Relaxed crystal structures

ZrWB4 (P6/mmm), relaxed in r2SCAN:
{"group": "P6/mmm", "cell": {"a": 3.11, "c": 6.742}, "sites": [["Zr", "1a", 0, 0, 0], ["W", "1b", 0, 0, 0.5], ["B", "4h", "1/3", "2/3", 0.2615]]}

ZrWB3 (Cmcm), relaxed in r2SCAN:
{"group": "Cmcm", "cell": {"a": 3.382, "b": 21.258, "c": 3.193}, "sites": [["Zr", "4c", 0, 0.4318, 0.25], ["W", "4c", 0, 0.2812, 0.25], ["B", "4c", 0, 0.021, 0.25], ["B", "4c", 0, 0.1083, 0.25], ["B", "4c", 0, 0.8537, 0.25]]}

ZrWB3 (Cmcm), relaxed in r2SCAN:
{"group": "Cmcm", "cell": {"a": 3.378, "b": 19.318, "c": 3.139}, "sites": [["Zr", "4c", 0, 0.4277, 0.25], ["W", "4c", 0, 0.7056, 0.25], ["B", "4c", 0, 0.0233, 0.25], ["B", "4c", 0, 0.1205, 0.25], ["B", "4c", 0, 0.8298, 0.25]]}

ZrReB3 (Cmcm), relaxed in r2SCAN:
{"group": "Cmcm", "cell": {"a": 3.568, "b": 18.644, "c": 3.049}, "sites": [["Zr", "4c", 0, 0.4265, 0.25], ["Re", "4c", 0, 0.704, 0.25], ["B", "4c", 0, 0.0242, 0.25], ["B", "4c", 0, 0.1255, 0.25], ["B", "4c", 0, 0.8233, 0.25]]}

ZrOsB2 (Pnma), relaxed in r2SCAN:
{"group": "Pnma", "cell": {"a": 5.695, "b": 5.266, "c": 6.161}, "sites": [["Zr", "4c", 0.0068, 0.25, 0.6651], ["Os", "4c", 0.182, 0.25, 0.1731], ["B", "8d", 0.3554, 0.085, 0.4663]]}

ZrRuB2 (Pnma), relaxed in r2SCAN:
{"group": "Pnma", "cell": {"a": 5.703, "b": 5.256, "c": 6.114}, "sites": [["Zr", "4c", 0.0076, 0.25, 0.6643], ["Ru", "4c", 0.1845, 0.25, 0.171], ["B", "8d", 0.3589, 0.0855, 0.4653]]}

ZrIrB2 (Pnma), relaxed in r2SCAN:
{"group": "Pnma", "cell": {"a": 5.945, "b": 5.234, "c": 5.999}, "sites": [["Zr", "4c", 0.0227, 0.25, 0.671], ["Ir", "4c", 0.1857, 0.25, 0.165], ["B", "8d", 0.3595, 0.0852, 0.4607]]}

ZrRe2B3 (Cmcm), relaxed in r2SCAN:
{"group": "Cmcm", "cell": {"a": 9.683, "b": 8.82, "c": 3.077}, "sites": [["Zr", "4c", 0, 0.1476, 0.25], ["Re", "8g", 0.3369, 0.1349, 0.25], ["B", "4c", 0, 0.4414, 0.25], ["B", "8g", 0.322, 0.4427, 0.25]]}

Zr2RuIrB4 (Pmn21), relaxed in r2SCAN:
{"group": "Pmn2_1", "cell": {"a": 5.249, "b": 5.78, "c": 6.08}, "sites": [["Zr", "2a", 0, 0.7663, 0.668], ["Zr", "2a", 0, 0.2608, 0.8322], ["Ru", "2a", 0, 0.935, 0.1668], ["Ir", "2a", 0, 0.4351, 0.3256], ["B", "4b", 0.1655, 0.1068, 0.4622], ["B", "4b", 0.1645, 0.6124, 0.0335]]}

Zr3TaRu4B8 (Pm), relaxed in r2SCAN:
{"group": "Pm", "cell": {"a": 5.686, "b": 5.223, "c": 6.06, "beta": 89.25}, "sites": [["Ta", "1a", 0.008, 0, 0.664], ["Zr", "1a", 0.5008, 0, 0.811], ["Zr", "1b", 0.4835, 0.5, 0.1438], ["Zr", "1b", 0.9819, 0.5, 0.3168], ["Ru", "1a", 0.1745, 0, 0.1578], ["Ru", "1a", 0.671, 0, 0.3099], ["Ru", "1b", 0.3077, 0.5, 0.6512], ["Ru", "1b", 0.8056, 0.5, 0.8039], ["B", "2c", 0.341, 0.1661, 0.4488], ["B", "2c", 0.8517, 0.1653, 0.0135], ["B", "2c", 0.1301, 0.3318, 0.9413], ["B", "2c", 0.6317, 0.3337, 0.5141]]}

HfOsB2 (Pnma), relaxed in r2SCAN:
{"group": "Pnma", "cell": {"a": 5.662, "b": 5.26, "c": 6.103}, "sites": [["Hf", "4c", 0.0081, 0.25, 0.6656], ["Os", "4c", 0.1845, 0.25, 0.1708], ["B", "8d", 0.3545, 0.086, 0.4677]]}

Zr3NbRu4B8 (Pm), relaxed in r2SCAN:
{"group": "Pm", "cell": {"a": 5.686, "b": 5.219, "c": 6.078, "beta": 89.26}, "sites": [["Nb", "1a", 0.008, 0, 0.664], ["Zr", "1a", 0.4997, 0, 0.8045], ["Zr", "1b", 0.4835, 0.5, 0.1386], ["Zr", "1b", 0.9822, 0.5, 0.313], ["Ru", "1a", 0.1748, 0, 0.1541], ["Ru", "1a", 0.6673, 0, 0.3015], ["Ru", "1b", 0.3087, 0.5, 0.647], ["Ru", "1b", 0.8045, 0.5, 0.7993], ["B", "2c", 0.3405, 0.167, 0.4433], ["B", "2c", 0.8517, 0.1658, 0.0099], ["B", "2c", 0.1294, 0.3318, 0.9368], ["B", "2c", 0.6315, 0.333, 0.5089]]}

ZrOsB4 (Pbam), relaxed in r2SCAN:
{"group": "Pbam", "cell": {"a": 5.856, "b": 11.38, "c": 3.464}, "sites": [["Zr", "4g", 0.1302, 0.1499, 0], ["Os", "4g", 0.1412, 0.4035, 0], ["B", "4h", 0.2948, 0.3118, 0.5], ["B", "4h", 0.3675, 0.4699, 0.5], ["B", "4h", 0.3846, 0.0473, 0.5], ["B", "4h", 0.4719, 0.1937, 0.5]]}
